Relaxed structures from a DFT study of B on C's site next to a vacancy of C in SiC (P63mc)

They can include metastable forms and reference structures, such as a clean host or a free molecule. Learned potentials proposed many of the starting structures, and made any amorphous part.

A periodic cell (BC198Si200, net moment 1 μB), relaxed in DD-r2SCAN (15.1% exact exchange):
399
Lattice="15.3472 0 0 -7.6736 13.291 0 0 0 20.0951" pbc="T T T"
Si 3.069 0.001 -0.001
Si 6.14 0.001 0
Si 9.209 0.001 0.003
Si 1.533 2.649 0.002
Si 4.602 2.658 0
Si 7.673 2.658 -0.001
Si 10.747 2.652 0
Si 13.812 2.65 0.002
Si -3.066 5.312 -0.001
Si 0.002 5.312 0.001
Si 3.071 5.318 0.001
Si -1.529 7.972 -0.001
Si 1.538 7.975 0.001
Si 4.611 7.983 -0.001
Si 0.009 10.633 0.001
Si 3.084 10.629 0.012
Si 4.621 13.289 0.012
C 6.138 0.003 1.884
C 9.182 0.009 1.888
C 12.216 0.005 1.896
C 1.53 2.659 1.886
C 4.598 2.662 1.885
C 7.664 2.666 1.884
C 10.731 2.662 1.885
C 13.791 2.675 1.888
C -3.072 5.319 1.883
C -0.001 5.318 1.885
C 3.075 5.335 1.885
C 6.133 5.327 1.882
C 9.205 5.317 1.88
C -4.595 7.964 1.878
C -1.531 7.973 1.884
C 1.537 7.982 1.887
C 4.63 8.036 1.888
C 7.672 7.963 1.862
C -6.102 10.612 1.86
C -3.063 10.631 1.881
C -0.003 10.637 1.886
C 3.05 10.653 1.893
B 7.628 13.203 1.88
C -4.583 13.287 1.883
Si 7.71 9.738 2.423
Si -0.031 1.761 2.526
Si 3.06 1.766 2.511
Si 6.131 1.776 2.512
Si 9.195 1.78 2.515
Si 12.267 1.785 2.523
Si -1.541 4.433 2.513
Si 1.533 4.431 2.513
Si 4.601 4.434 2.512
Si 7.667 4.437 2.511
Si 10.741 4.434 2.512
Si -3.065 7.084 2.511
Si 0.001 7.087 2.514
Si 3.075 7.113 2.518
Si 6.137 7.098 2.511
Si 9.218 7.087 2.509
Si -4.59 9.728 2.508
Si -1.535 9.745 2.513
Si 1.523 9.748 2.522
Si -6.116 12.386 2.522
Si -3.066 12.408 2.511
Si -0.013 12.41 2.515
Si 3.027 12.423 2.525
Si 4.575 9.817 2.576
Si 6.031 12.427 2.601
C 7.638 9.772 4.34
C -0.01 1.787 4.425
C 3.062 1.772 4.405
C 6.132 1.775 4.403
C 9.199 1.778 4.406
C 12.267 1.778 4.413
C -1.541 4.434 4.405
C 1.531 4.434 4.404
C 4.599 4.434 4.402
C 7.667 4.436 4.401
C 10.736 4.437 4.403
C -3.074 7.09 4.402
C -0.003 7.09 4.404
C 3.066 7.094 4.405
C 6.129 7.094 4.398
C 9.2 7.098 4.396
C -4.611 9.744 4.397
C -1.541 9.747 4.403
C 1.524 9.75 4.409
C 4.581 9.75 4.441
C -6.129 12.4 4.422
C -3.072 12.406 4.403
C -0.01 12.408 4.406
C 3.05 12.411 4.414
C 6.097 12.41 4.463
Si -0.001 0.005 5.018
Si 3.067 0 5.029
Si 6.13 0.003 5.026
Si 9.192 0.007 5.032
Si 1.527 2.661 5.027
Si 4.595 2.659 5.023
Si 7.665 2.663 5.024
Si 10.733 2.665 5.028
Si 13.807 2.663 5.034
Si -0.004 5.317 5.024
Si 3.064 5.318 5.023
Si 6.132 5.319 5.022
Si 9.201 5.322 5.022
Si 12.274 5.319 5.025
Si -1.539 7.976 5.024
Si 1.528 7.977 5.028
Si 4.595 7.972 5.035
Si 7.66 7.986 5
Si 10.739 7.977 5.022
Si -3.077 10.635 5.021
Si -0.011 10.637 5.028
Si 3.046 10.643 5.043
Si 6.119 10.641 5.04
Si 9.201 10.64 5.008
Si 12.248 0.013 5.053
C 3.067 0.003 6.913
C 6.133 0.003 6.91
C 9.199 0.005 6.915
C 12.262 0.008 6.928
C 15.342 0.001 6.91
C 1.532 2.662 6.913
C 4.599 2.661 6.908
C 7.667 2.663 6.909
C 10.735 2.663 6.912
C 13.804 2.662 6.917
C -0.004 5.318 6.909
C 3.065 5.319 6.908
C 6.133 5.321 6.906
C 9.203 5.322 6.905
C 12.273 5.319 6.909
C -1.539 7.976 6.908
C 1.53 7.977 6.911
C 4.599 7.976 6.914
C 7.667 7.985 6.891
C 10.738 7.976 6.905
C -3.076 10.634 6.906
C -0.007 10.636 6.911
C 3.06 10.638 6.92
C 6.134 10.632 6.917
C 9.196 10.628 6.897
Si 1.53 0.888 7.537
Si 4.599 0.889 7.539
Si 7.665 0.891 7.54
Si 10.731 0.893 7.548
Si 13.808 0.889 7.54
Si -0.004 3.546 7.539
Si 3.065 3.546 7.538
Si 6.133 3.548 7.536
Si 9.201 3.549 7.537
Si 12.271 3.547 7.541
Si -1.539 6.204 7.537
Si 1.53 6.204 7.538
Si 4.599 6.203 7.539
Si 7.668 6.209 7.528
Si 10.739 6.205 7.535
Si -3.074 8.862 7.534
Si -0.005 8.863 7.538
Si 3.064 8.863 7.541
Si 6.135 8.862 7.539
Si 9.203 8.862 7.531
Si -4.612 11.52 7.53
Si -1.542 11.522 7.537
Si 1.525 11.525 7.544
Si 4.597 11.523 7.544
Si 7.67 11.522 7.536
C 1.532 0.888 9.427
C 4.602 0.888 9.428
C 7.669 0.889 9.429
C 10.736 0.89 9.435
C 13.809 0.887 9.43
C -0.003 3.546 9.429
C 3.067 3.546 9.428
C 6.136 3.547 9.426
C 9.204 3.547 9.427
C 12.273 3.546 9.43
C -1.537 6.203 9.427
C 1.532 6.204 9.428
C 4.601 6.203 9.427
C 7.671 6.206 9.42
C 10.74 6.203 9.425
C -3.072 8.861 9.424
C -0.003 8.862 9.428
C 3.067 8.862 9.43
C 6.137 8.86 9.427
C 9.205 8.861 9.422
C -4.608 11.518 9.422
C -1.538 11.521 9.427
C 1.53 11.522 9.432
C 4.601 11.52 9.431
C 7.671 11.52 9.426
Si -0.002 0.001 10.047
Si 3.067 0.001 10.044
Si 6.136 0.002 10.049
Si 12.274 0.002 10.05
Si 1.533 2.66 10.047
Si 4.602 2.66 10.048
Si 7.67 2.661 10.048
Si 13.809 2.66 10.049
Si -0.002 5.317 10.048
Si 3.067 5.317 10.048
Si 6.137 5.318 10.045
Si 9.205 5.319 10.045
Si 12.275 5.318 10.048
Si -1.537 7.975 10.047
Si 1.532 7.976 10.049
Si 4.602 7.975 10.048
Si 7.672 7.975 10.046
Si 10.741 7.975 10.044
Si -3.073 10.634 10.044
Si -0.004 10.634 10.05
Si 6.137 10.633 10.047
Si 9.206 10.633 10.044
Si 9.203 0.003 10.053
Si 10.739 2.661 10.051
Si 3.066 10.634 10.05
C 0 0 11.93
C 3.07 0 11.928
C 6.139 0 11.932
C 9.207 0 11.935
C 12.276 0 11.933
C -1.536 2.658 11.932
C 1.535 2.659 11.93
C 4.604 2.659 11.931
C 7.673 2.659 11.932
C 10.742 2.659 11.934
C -3.07 5.317 11.931
C 0 5.317 11.931
C 3.069 5.317 11.931
C 6.139 5.317 11.93
C 9.208 5.316 11.929
C -4.604 7.974 11.927
C -1.534 7.975 11.931
C 1.534 7.976 11.933
C 4.604 7.975 11.931
C 7.674 7.974 11.929
C -6.138 10.632 11.927
C -3.069 10.633 11.928
C 0 10.633 11.934
C 3.069 10.633 11.933
C 6.139 10.632 11.931
Si 0 1.773 12.557
Si 3.069 1.772 12.558
Si 6.138 1.772 12.56
Si 9.208 1.772 12.562
Si 12.277 1.771 12.562
Si -1.535 4.431 12.559
Si 1.535 4.431 12.559
Si 4.604 4.431 12.559
Si 7.673 4.431 12.559
Si 10.743 4.43 12.56
Si -3.068 7.088 12.558
Si 0 7.089 12.561
Si 3.069 7.088 12.56
Si 6.139 7.088 12.558
Si 9.21 7.088 12.556
Si -4.602 9.746 12.554
Si -1.534 9.747 12.559
Si 1.536 9.747 12.563
Si 4.604 9.747 12.558
Si 7.675 9.746 12.555
Si -6.138 12.405 12.555
Si -3.069 12.405 12.557
Si -0.001 12.405 12.562
Si 3.069 12.405 12.562
Si 6.139 12.405 12.558
C 0.002 1.773 14.445
C 3.071 1.772 14.447
C 6.14 1.772 14.45
C -1.532 4.43 14.448
C 1.537 4.431 14.448
C 4.606 4.43 14.449
C 7.675 4.43 14.449
C 10.746 4.428 14.45
C -3.065 7.087 14.448
C 3.071 7.088 14.45
C 6.141 7.087 14.448
C 9.213 7.086 14.446
C -4.597 9.743 14.442
C -1.529 9.745 14.449
C 4.606 9.745 14.448
C 7.678 9.744 14.444
C -6.135 12.403 14.443
C -3.066 12.403 14.446
C 6.141 12.403 14.446
C 9.21 1.771 14.452
C 12.28 1.768 14.453
C 0.003 7.088 14.451
C 1.54 9.747 14.455
C 0.002 12.404 14.452
C 3.071 12.403 14.452
Si 0.003 0.001 15.063
Si 6.141 -0.001 15.07
Si 9.21 -0.001 15.073
Si -1.532 2.658 15.068
Si 1.537 2.659 15.068
Si 4.605 2.657 15.07
Si 7.675 2.657 15.071
Si 10.746 2.655 15.072
Si -3.066 5.315 15.07
Si 0.003 5.315 15.071
Si 3.071 5.316 15.071
Si 6.14 5.315 15.069
Si 9.212 5.314 15.068
Si -4.599 7.972 15.066
Si -1.531 7.973 15.07
Si 1.538 7.974 15.073
Si 4.606 7.973 15.067
Si 7.679 7.972 15.063
Si -6.13 10.63 15.058
Si -3.064 10.631 15.067
Si 0.004 10.633 15.073
Si 3.076 10.633 15.076
Si 6.142 10.63 15.061
Si -4.6 13.29 15.065
Si 4.606 13.285 15.073
C 0.004 0 16.942
C -1.532 2.658 16.948
C 1.538 2.66 16.948
C -4.596 7.97 16.949
C 7.683 7.968 16.946
C -6.122 10.626 16.935
C 6.149 10.625 16.943
C -4.597 13.289 16.945
C 6.143 -0.001 16.954
C 4.606 2.658 16.954
C 7.676 2.657 16.955
C 10.747 2.652 16.956
C -3.065 5.313 16.953
C 0.004 5.315 16.955
C 3.073 5.317 16.956
C 6.141 5.315 16.954
C 9.214 5.311 16.951
C -1.528 7.973 16.955
C 1.54 7.974 16.958
C 4.607 7.973 16.951
C -3.06 10.63 16.95
C 0.009 10.632 16.958
C 3.083 10.633 16.969
C 1.539 13.289 16.958
C 4.608 13.279 16.96
Si 7.692 11.512 17.547
Si 1.543 0.887 17.574
Si 4.607 0.885 17.582
Si 7.676 0.885 17.584
Si 10.748 0.88 17.588
Si 13.812 0.887 17.575
Si 0.003 3.541 17.583
Si 3.07 3.543 17.585
Si 6.14 3.542 17.583
Si 9.212 3.539 17.582
Si 12.282 3.541 17.583
Si -1.531 6.2 17.583
Si 1.538 6.201 17.585
Si 4.607 6.202 17.584
Si 7.679 6.195 17.576
Si 10.749 6.198 17.58
Si -3.062 8.859 17.58
Si 0.005 8.86 17.585
Si 3.075 8.859 17.586
Si 6.148 8.851 17.562
Si 9.219 8.856 17.572
Si -4.593 11.519 17.574
Si -1.527 11.519 17.583
Si 1.543 11.519 17.589
Si 4.629 11.508 17.596
C 1.546 0.888 19.45
C 13.804 0.888 19.448
C 7.718 11.506 19.416
C 4.607 0.886 19.472
C 7.676 0.886 19.473
C 10.75 0.873 19.479
C 0 3.541 19.474
C 3.069 3.547 19.475
C 6.138 3.545 19.473
C 9.212 3.537 19.473
C 12.279 3.541 19.473
C -1.532 6.2 19.474
C 1.537 6.204 19.476
C 4.607 6.209 19.478
C 7.681 6.189 19.465
C 10.748 6.197 19.469
C 6.155 8.831 19.453
C -3.062 8.859 19.471
C 0.006 8.861 19.475
C 3.077 8.862 19.479
C 9.22 8.853 19.463
C -4.584 11.519 19.462
C -1.523 11.519 19.473
C 1.551 11.518 19.48
C 4.657 11.492 19.53
Si 6.248 10.586 20.047
Si 6.14 5.316 20.092
Si 9.215 5.308 20.09
Si -4.595 7.968 20.088
Si 7.691 7.954 20.073
Si -6.111 10.632 20.073
Si -3.058 10.632 20.091
Si 7.674 13.283 20.061

A periodic cell (BC198Si200, charge -1), relaxed in DD-r2SCAN (15.1% exact exchange):
399
Lattice="15.3472 0 0 -7.6736 13.291 0 0 0 20.0951" pbc="T T T"
Si 3.069 -0.001 -0.002
Si 6.14 0.002 0
Si 9.21 0.001 0.007
Si 1.531 2.644 0.005
Si 10.751 2.643 0.004
Si 13.814 2.641 0.007
Si 4.601 2.659 0.001
Si 7.672 2.659 0
Si -3.063 5.307 0
Si 0.005 5.31 0.002
Si 3.075 5.323 0.004
Si -1.524 7.971 0
Si 1.547 7.978 0.006
Si 4.629 7.999 0.008
Si 0.017 10.635 0.005
Si 3.103 10.631 0.034
Si 4.63 13.272 0.036
Si 6.354 10.532 0.062
C 7.694 7.941 1.847
C -6.064 10.605 1.842
C 6.126 0.006 1.883
C 9.161 0.021 1.89
C 12.188 0.022 1.91
C 1.519 2.651 1.888
C 4.591 2.667 1.885
C 7.656 2.673 1.884
C 10.726 2.665 1.888
C 13.786 2.668 1.89
C -3.069 5.315 1.884
C -0.001 5.317 1.886
C 3.077 5.349 1.887
C 6.13 5.338 1.881
C 9.209 5.314 1.879
C -4.586 7.958 1.874
C -1.527 7.972 1.885
C 1.537 7.988 1.889
C 4.648 8.095 1.896
C -3.056 10.629 1.88
C -0.011 10.639 1.889
C 3.015 10.666 1.907
B 7.567 13.146 1.896
C -4.595 13.286 1.881
Si 7.672 9.77 2.269
Si -0.048 1.725 2.522
Si 3.052 1.764 2.509
Si 6.124 1.78 2.51
Si 9.187 1.788 2.515
Si 12.258 1.779 2.526
Si -1.54 4.426 2.512
Si 1.533 4.43 2.512
Si 4.599 4.443 2.509
Si 7.664 4.446 2.508
Si 10.739 4.433 2.511
Si -3.063 7.081 2.508
Si 0.006 7.087 2.514
Si 3.092 7.144 2.516
Si 6.141 7.124 2.501
Si 9.219 7.088 2.5
Si -4.585 9.726 2.498
Si -1.535 9.746 2.511
Si 1.516 9.757 2.525
Si -6.137 12.37 2.507
Si -3.077 12.406 2.507
Si -0.025 12.413 2.516
Si 3.003 12.436 2.525
Si 4.6 9.95 2.605
Si 5.928 12.296 2.618
C 7.611 9.788 4.283
C -0.017 1.785 4.425
C 3.057 1.773 4.403
C 6.126 1.779 4.403
C 9.192 1.783 4.407
C 12.259 1.784 4.418
C -1.543 4.434 4.406
C 1.529 4.435 4.403
C 4.596 4.437 4.401
C 7.662 4.442 4.4
C 10.732 4.441 4.403
C -3.075 7.091 4.401
C -0.005 7.091 4.405
C 3.062 7.1 4.405
C 6.122 7.102 4.392
C 9.196 7.103 4.389
C -4.617 9.745 4.39
C -1.548 9.748 4.403
C 1.513 9.754 4.415
C -6.138 12.402 4.414
C -3.08 12.407 4.401
C -0.019 12.411 4.408
C 3.038 12.417 4.42
C 4.559 9.758 4.469
C 6.08 12.421 4.489
Si 6.122 0.005 5.023
Si 9.185 0.011 5.033
Si 15.33 0.002 5.011
Si 1.52 2.659 5.022
Si 4.589 2.663 5.019
Si 7.659 2.669 5.022
Si 10.728 2.669 5.028
Si 13.803 2.662 5.032
Si -0.007 5.317 5.022
Si 3.061 5.323 5.018
Si 6.128 5.33 5.016
Si 9.196 5.331 5.016
Si 12.271 5.32 5.022
Si -1.542 7.977 5.021
Si 1.525 7.981 5.027
Si 4.588 7.985 5.032
Si 7.651 8.01 4.969
Si 10.734 7.98 5.014
Si -3.086 10.635 5.016
Si -0.019 10.639 5.028
Si 6.107 10.647 5.036
Si 9.176 10.638 4.976
Si -4.618 13.289 5.022
Si 12.241 0.017 5.059
Si 3.036 10.647 5.052
C 3.061 0.005 6.909
C 6.126 0.006 6.91
C 9.191 0.009 6.918
C 12.252 0.012 6.937
C 15.338 0.003 6.91
C 1.527 2.663 6.911
C 4.594 2.664 6.907
C 7.661 2.666 6.908
C 10.729 2.667 6.915
C 13.8 2.663 6.918
C -0.007 5.319 6.909
C 3.061 5.322 6.907
C 6.129 5.325 6.903
C 9.199 5.325 6.902
C 12.27 5.32 6.908
C -1.542 7.977 6.908
C 1.527 7.979 6.912
C 4.595 7.977 6.917
C 7.662 7.993 6.876
C 10.735 7.977 6.901
C -3.081 10.635 6.903
C -0.013 10.639 6.914
C 3.05 10.644 6.93
C 6.131 10.632 6.921
C 9.187 10.628 6.882
Si 1.524 0.888 7.533
Si 4.592 0.891 7.535
Si 7.659 0.894 7.539
Si 13.803 0.889 7.54
Si -0.008 3.546 7.537
Si 3.06 3.548 7.534
Si 12.268 3.548 7.54
Si 6.128 3.552 7.532
Si 9.196 3.553 7.535
Si -1.542 6.205 7.535
Si 1.527 6.206 7.536
Si 4.595 6.207 7.537
Si 7.664 6.217 7.518
Si 10.735 6.207 7.531
Si -3.078 8.863 7.53
Si -0.008 8.865 7.537
Si 3.061 8.866 7.542
Si 6.132 8.865 7.535
Si 9.197 8.866 7.52
Si -4.622 11.519 7.519
Si -1.548 11.524 7.535
Si 1.519 11.528 7.548
Si 4.593 11.525 7.544
Si 7.665 11.522 7.531
Si 10.725 0.896 7.551
C 1.529 0.889 9.426
C 4.599 0.89 9.426
C 7.666 0.891 9.43
C 10.732 0.891 9.439
C 13.807 0.888 9.432
C -0.005 3.547 9.429
C 3.065 3.548 9.426
C 6.133 3.549 9.424
C 9.201 3.549 9.427
C 12.271 3.547 9.431
C -1.539 6.204 9.426
C 1.53 6.205 9.428
C 4.599 6.204 9.427
C 7.668 6.209 9.415
C 10.739 6.204 9.422
C -3.074 8.862 9.422
C -0.005 8.864 9.429
C 3.064 8.863 9.432
C 6.135 8.861 9.427
C 9.203 8.862 9.416
C -4.612 11.519 9.416
C -1.541 11.522 9.427
C 1.526 11.524 9.437
C 4.599 11.521 9.434
C 7.67 11.52 9.425
Si 3.064 0.001 10.041
Si 6.132 0.003 10.048
Si 15.343 0.001 10.046
Si 1.531 2.66 10.046
Si 4.599 2.661 10.045
Si 7.667 2.663 10.048
Si 13.807 2.659 10.049
Si -0.004 5.318 10.048
Si 3.065 5.318 10.047
Si 6.135 5.321 10.042
Si 9.203 5.321 10.041
Si 12.273 5.318 10.046
Si -1.539 7.976 10.046
Si 1.531 7.977 10.05
Si 4.601 7.976 10.048
Si 7.67 7.977 10.042
Si 10.738 7.976 10.039
Si -3.076 10.635 10.041
Si 6.136 10.634 10.046
Si 9.203 10.633 10.04
Si 9.2 0.005 10.056
Si 12.272 0.003 10.051
Si 10.736 2.662 10.052
Si -0.006 10.636 10.051
Si 3.064 10.636 10.052
C -0.001 0 11.93
C 3.07 -0.001 11.926
C 6.139 0 11.932
C 9.207 0.001 11.939
C 12.276 -0.001 11.935
C 1.534 2.659 11.93
C 4.604 2.659 11.93
C 7.673 2.659 11.932
C 10.742 2.658 11.936
C 13.81 2.658 11.933
C -3.07 5.316 11.93
C 0 5.317 11.932
C 3.069 5.317 11.931
C 6.139 5.317 11.928
C 9.208 5.316 11.927
C -4.603 7.973 11.924
C -1.534 7.975 11.93
C 1.534 7.976 11.935
C 4.604 7.975 11.932
C 7.675 7.973 11.927
C -6.137 10.631 11.925
C -3.068 10.633 11.925
C 0.001 10.633 11.936
C 3.069 10.634 11.936
C 6.139 10.632 11.93
Si 0 1.772 12.558
Si 3.069 1.772 12.557
Si 6.138 1.773 12.56
Si 9.207 1.772 12.565
Si 12.278 1.769 12.566
Si -1.534 4.43 12.56
Si 1.535 4.43 12.56
Si 4.604 4.431 12.558
Si 7.674 4.431 12.559
Si 10.744 4.43 12.56
Si -3.068 7.088 12.557
Si 0.001 7.089 12.562
Si 3.07 7.088 12.561
Si 6.14 7.089 12.557
Si 9.211 7.088 12.554
Si -4.601 9.745 12.552
Si -1.533 9.746 12.559
Si 1.537 9.748 12.567
Si 4.605 9.747 12.561
Si 7.675 9.746 12.555
Si -6.138 12.404 12.554
Si -3.069 12.404 12.556
Si -0.001 12.405 12.564
Si 3.07 12.404 12.567
Si 6.139 12.404 12.56
C 0.004 1.771 14.445
C 3.073 1.771 14.446
C 6.141 1.771 14.45
C -1.53 4.428 14.449
C 1.539 4.43 14.449
C 4.607 4.429 14.448
C 7.677 4.429 14.448
C 10.749 4.425 14.449
C -3.061 7.084 14.446
C 3.073 7.087 14.45
C 6.144 7.086 14.446
C 9.217 7.083 14.442
C -4.592 9.741 14.438
C -1.525 9.744 14.448
C 4.609 9.744 14.45
C 7.681 9.742 14.442
C -6.133 12.402 14.441
C -3.064 12.402 14.445
C 6.143 12.401 14.448
C 9.211 1.77 14.454
C 12.282 1.763 14.457
C 0.007 7.087 14.452
C 1.545 9.748 14.46
C 0.004 12.404 14.453
C 3.073 12.401 14.457
Si 0.006 -0.001 15.066
Si -1.529 2.655 15.072
Si 1.538 2.657 15.07
Si 4.606 2.657 15.071
Si 7.676 2.657 15.073
Si 10.749 2.652 15.076
Si -3.063 5.312 15.071
Si 0.005 5.314 15.073
Si 3.074 5.315 15.074
Si 6.141 5.315 15.07
Si 9.216 5.311 15.067
Si -4.595 7.97 15.065
Si -1.527 7.972 15.071
Si 1.542 7.974 15.077
Si 4.608 7.972 15.07
Si 7.683 7.97 15.062
Si -6.125 10.627 15.056
Si -3.06 10.629 15.066
Si 0.009 10.632 15.076
Si 3.084 10.633 15.088
Si 6.146 10.628 15.068
Si -4.6 13.289 15.065
Si -1.532 13.289 15.072
Si 1.539 13.288 15.078
Si 4.61 13.278 15.085
C 9.22 5.306 16.948
C -4.588 7.966 16.946
C 4.611 7.972 16.95
C 7.691 7.962 16.94
C -6.112 10.621 16.927
C -3.052 10.628 16.946
C 6.159 10.619 16.945
C -7.666 13.288 16.94
C -4.595 13.289 16.943
C 10.752 2.646 16.958
C -1.528 2.654 16.951
C 1.54 2.657 16.951
C 4.607 2.657 16.954
C 7.677 2.655 16.955
C -3.06 5.309 16.953
C 0.008 5.313 16.957
C 3.076 5.316 16.958
C 6.142 5.314 16.952
C -1.523 7.971 16.954
C 1.546 7.974 16.96
C 0.016 10.631 16.959
C 3.096 10.634 16.981
C -1.529 13.289 16.954
C 1.542 13.287 16.961
C 4.614 13.268 16.972
Si 7.702 11.506 17.55
Si 1.542 0.882 17.58
Si 4.608 0.885 17.583
Si 7.679 0.883 17.586
Si 10.755 0.872 17.596
Si 13.817 0.88 17.584
Si 0.005 3.538 17.587
Si 3.071 3.543 17.589
Si 6.141 3.542 17.584
Si 9.217 3.534 17.584
Si 12.286 3.536 17.587
Si -1.527 6.198 17.585
Si 1.541 6.201 17.589
Si 4.611 6.206 17.589
Si 7.685 6.19 17.573
Si 10.753 6.195 17.579
Si 6.158 8.847 17.568
Si -3.057 8.857 17.58
Si 0.011 8.859 17.588
Si 3.083 8.86 17.595
Si 9.225 8.853 17.569
Si -4.585 11.517 17.569
Si -1.521 11.517 17.584
Si 1.553 11.517 17.597
Si 4.652 11.496 17.635
C 6.174 8.812 19.437
C 7.748 11.5 19.397
C 1.543 0.883 19.456
C 4.608 0.888 19.471
C 7.676 0.886 19.473
C 10.756 0.864 19.484
C 13.807 0.881 19.454
C 0 3.539 19.476
C 3.068 3.548 19.478
C 6.138 3.545 19.473
C 9.216 3.529 19.472
C 12.282 3.536 19.474
C -1.528 6.199 19.474
C 1.539 6.205 19.478
C 4.61 6.214 19.483
C 7.69 6.172 19.455
C 10.753 6.192 19.467
C 9.23 8.847 19.455
C -3.055 8.857 19.469
C 0.012 8.861 19.477
C 3.084 8.864 19.484
C -4.563 11.521 19.451
C -1.514 11.52 19.472
C 1.562 11.518 19.485
C 4.703 11.467 19.578
Si 6.142 5.318 20.092
Si 9.22 5.301 20.09
Si 7.699 7.935 20.064
Si -4.589 7.965 20.086
Si -6.086 10.634 20.063
Si -3.048 10.632 20.091
Si 7.671 13.258 20.074
